Relaxed structures: Pmmn TaNi3(010) on Fm-3m TiC(100)

1 cell of TaNi3(010) on 2 of TiC(100), with [001] along [001]; the film is strained by +3.0% and −3.7% in the plane and +0.8% along its normal. The learned potential PET-MAD placed the film on the substrate, for up to three pairs of terminations. DFT then relaxed up to 6 Å on each side of the interface, with the rest of the substrate held and the rest of the film rigid, and the same atoms of each slab alone.

The interface (12 C, 15 Ni, 5 Ta and 12 Ti atoms), relaxed in r2SCAN+rVV10:
44
Lattice="3.0589 3.0589 0 -3.0589 3.0589 0 0 0 38.4" pbc="T T F"
C -0.001 3.059 7.222
C 3.058 3.059 7.222
Ti 1.528 1.53 7.323
Ti 1.528 4.589 7.323
Ti -0.001 0.002 9.412
C 1.528 1.529 9.396
Ti -0.001 3.061 9.412
C 1.528 4.588 9.396
C 0 3.058 11.549
C 3.058 3.058 11.549
Ti -1.53 1.532 11.557
Ti 1.528 1.532 11.557
C 1.528 1.529 13.714
Ti -0.001 3.059 13.718
Ti 3.056 3.057 13.712
C 1.525 4.585 13.713
Ti 1.528 1.528 15.855
C -0.005 3.054 15.877
C 3.057 3.058 15.874
Ti 1.523 4.582 15.856
Ti 0.009 0.009 17.95
C 1.519 1.519 18.008
Ti -0.017 3.042 17.983
C 1.521 4.58 18.008
Ni 1.307 4.365 19.848
Ni -1.331 4.787 19.854
Ni -0.198 2.859 21.073
Ta -2.81 3.307 21.14
Ni 1.258 4.314 22.364
Ni -1.278 4.837 22.387
Ta -0.296 2.76 23.618
Ni -2.856 3.259 23.638
Ni 1.252 4.307 24.92
Ni -1.272 4.843 24.89
Ni -0.229 2.827 26.175
Ta -2.783 3.331 26.174
Ni 1.251 4.308 27.435
Ni -1.268 4.847 27.447
Ni 0.213 0.216 28.717
Ta -0.303 2.76 28.745
Ni 1.803 1.804 29.985
Ni 1.234 4.294 30.033
Ta 0.314 0.315 31.105
Ni -0.256 2.803 31.222

The strained slab of Pmmn TaNi3(010) alone (15 Ni and 5 Ta atoms), relaxed in r2SCAN+rVV10:
20
Lattice="3.0589 3.0589 0 -3.0589 3.0589 0 0 0 25.6" pbc="T T F"
Ni -1.258 4.852 7.129
Ni 1.249 4.3 7.186
Ni -0.234 2.817 8.216
Ta -2.785 3.325 8.349
Ni 1.237 4.288 9.608
Ni -1.273 4.837 9.628
Ta -0.312 2.738 10.836
Ni -2.857 3.252 10.855
Ni 1.24 4.29 12.134
Ni -1.278 4.832 12.107
Ni -0.237 2.813 13.392
Ta -2.791 3.317 13.391
Ni 1.242 4.294 14.652
Ni -1.276 4.833 14.664
Ni -2.854 3.261 15.934
Ta -0.312 2.746 15.962
Ni -1.264 4.849 17.203
Ni 1.226 4.28 17.25
Ta -2.753 3.36 18.322
Ni -0.264 2.789 18.439

The interface (12 C, 15 Ni, 5 Ta and 12 Ti atoms), relaxed in r2SCAN+rVV10:
44
Lattice="3.0589 3.0589 0 -3.0589 3.0589 0 0 0 38.4" pbc="T T F"
C -0.001 3.059 7.141
C 3.058 3.059 7.141
Ti 1.528 1.53 7.242
Ti 1.528 4.589 7.242
Ti -0.001 0.002 9.331
C 1.528 1.529 9.314
Ti -0.001 3.061 9.331
C 1.528 4.588 9.314
Ti -1.53 1.532 11.475
Ti 1.528 1.532 11.475
C 0 3.058 11.467
C 3.058 3.058 11.467
C 1.527 1.529 13.629
Ti -0.005 3.056 13.63
Ti 3.055 3.056 13.626
C 1.527 4.587 13.642
Ti 1.527 1.528 15.781
C -0.009 3.05 15.801
C 3.054 3.054 15.803
Ti 1.521 4.581 15.752
Ti 0.002 0.003 17.872
C 1.53 1.531 17.933
Ti -0.028 3.032 17.881
C 1.524 4.584 18.01
Ni 1.733 1.734 19.805
Ta 1.327 4.386 20.083
Ni 0.303 0.303 21.2
Ni -0.215 2.844 21.257
Ta 1.862 1.862 22.484
Ni 1.366 4.424 22.571
Ni -0.209 2.849 23.783
Ni -2.737 3.38 23.799
Ta 1.299 4.357 25.064
Ni -1.255 4.861 25.055
Ni 0.325 0.325 26.32
Ni -0.209 2.846 26.345
Ta 1.872 1.872 27.615
Ni 1.368 4.425 27.593
Ni -0.206 2.855 28.82
Ni -2.734 3.381 28.844
Ta 1.309 4.367 30.105
Ni 1.796 1.797 30.197
Ni 0.31 0.311 31.27
Ni -0.225 2.837 31.295

The strained slab of Pmmn TaNi3(010) alone (15 Ni and 5 Ta atoms), relaxed in r2SCAN+rVV10:
20
Lattice="3.0589 3.0589 0 -3.0589 3.0589 0 0 0 25.6" pbc="T T F"
Ni -1.24 4.873 7.124
Ta 1.235 4.289 7.289
Ni -2.729 3.384 8.329
Ni -0.245 2.809 8.418
Ta -1.189 4.924 9.61
Ni 1.347 4.402 9.665
Ni -0.227 2.827 10.934
Ni -2.739 3.374 10.937
Ta 1.287 4.34 12.213
Ni -1.26 4.851 12.192
Ni -0.219 2.832 13.488
Ni -2.743 3.37 13.462
Ni 1.358 4.411 14.736
Ta -1.197 4.917 14.758
Ni -0.216 2.841 15.962
Ni -2.744 3.367 15.987
Ta 1.3 4.353 17.247
Ni -1.273 4.842 17.339
Ni -0.234 2.822 18.437
Ni -2.758 3.355 18.413

The interface (12 C, 15 Ni, 5 Ta and 12 Ti atoms), relaxed in r2SCAN+rVV10:
44
Lattice="3.0589 3.0589 0 -3.0589 3.0589 0 0 0 38.4" pbc="T T F"
C -0.001 3.059 6.923
C 3.058 3.059 6.923
Ti 1.528 1.53 7.023
Ti 1.528 4.589 7.023
Ti -0.001 0.002 9.112
C 1.528 1.529 9.096
Ti -0.001 3.061 9.112
C 1.528 4.588 9.096
C 0 3.058 11.249
C 3.058 3.058 11.249
Ti -1.53 1.532 11.257
Ti 1.528 1.532 11.257
C -1.529 1.53 13.405
C 1.528 1.529 13.432
Ti -0.003 3.056 13.407
Ti 3.055 3.055 13.41
Ti -1.536 4.58 15.539
Ti -1.529 1.529 15.555
C 0 3.057 15.578
C -0.008 6.109 15.588
Ti 0.018 3.073 17.65
C -1.527 1.529 17.667
Ti -0.026 6.09 17.661
C -1.532 4.583 17.883
Ni -1.232 1.842 19.463
Ta -1.834 4.269 20.037
Ni 0.467 3.497 20.466
Ni -0.35 5.703 21.431
Ni -0.968 2.011 21.732
Ni -1.954 4.076 22.813
Ta 0.581 3.549 22.911
Ni -0.361 5.664 24.088
Ni -0.903 2.06 24.201
Ni 0.683 3.646 25.409
Ta -1.871 4.15 25.408
Ni -0.896 2.067 26.663
Ni -0.358 5.662 26.682
Ta 0.611 3.575 27.96
Ni -1.934 4.09 27.959
Ni -0.922 2.04 29.175
Ni -0.349 5.672 29.219
Ta -1.847 4.172 30.43
Ni 0.65 3.611 30.512
Ni -0.923 2.038 31.508

The strained slab of Pmmn TaNi3(010) alone (15 Ni and 5 Ta atoms), relaxed in r2SCAN+rVV10:
20
Lattice="3.0589 3.0589 0 -3.0589 3.0589 0 0 0 25.6" pbc="T T F"
Ni -0.933 2.024 6.696
Ni 0.638 3.595 7.675
Ta -1.842 4.173 7.788
Ni -0.938 2.019 9.026
Ni -0.354 5.662 8.983
Ta 0.591 3.549 10.243
Ni -1.94 4.076 10.246
Ni -0.911 2.046 11.542
Ni -0.366 5.65 11.515
Ni 0.672 3.629 12.799
Ta -1.882 4.133 12.798
Ni -0.907 2.05 14.053
Ni -0.369 5.645 14.072
Ni -1.945 4.074 15.349
Ta 0.6 3.558 15.35
Ni -0.933 2.024 16.565
Ni -0.36 5.656 16.609
Ta -1.858 4.155 17.82
Ni 0.639 3.594 17.902
Ni -0.934 2.022 18.898
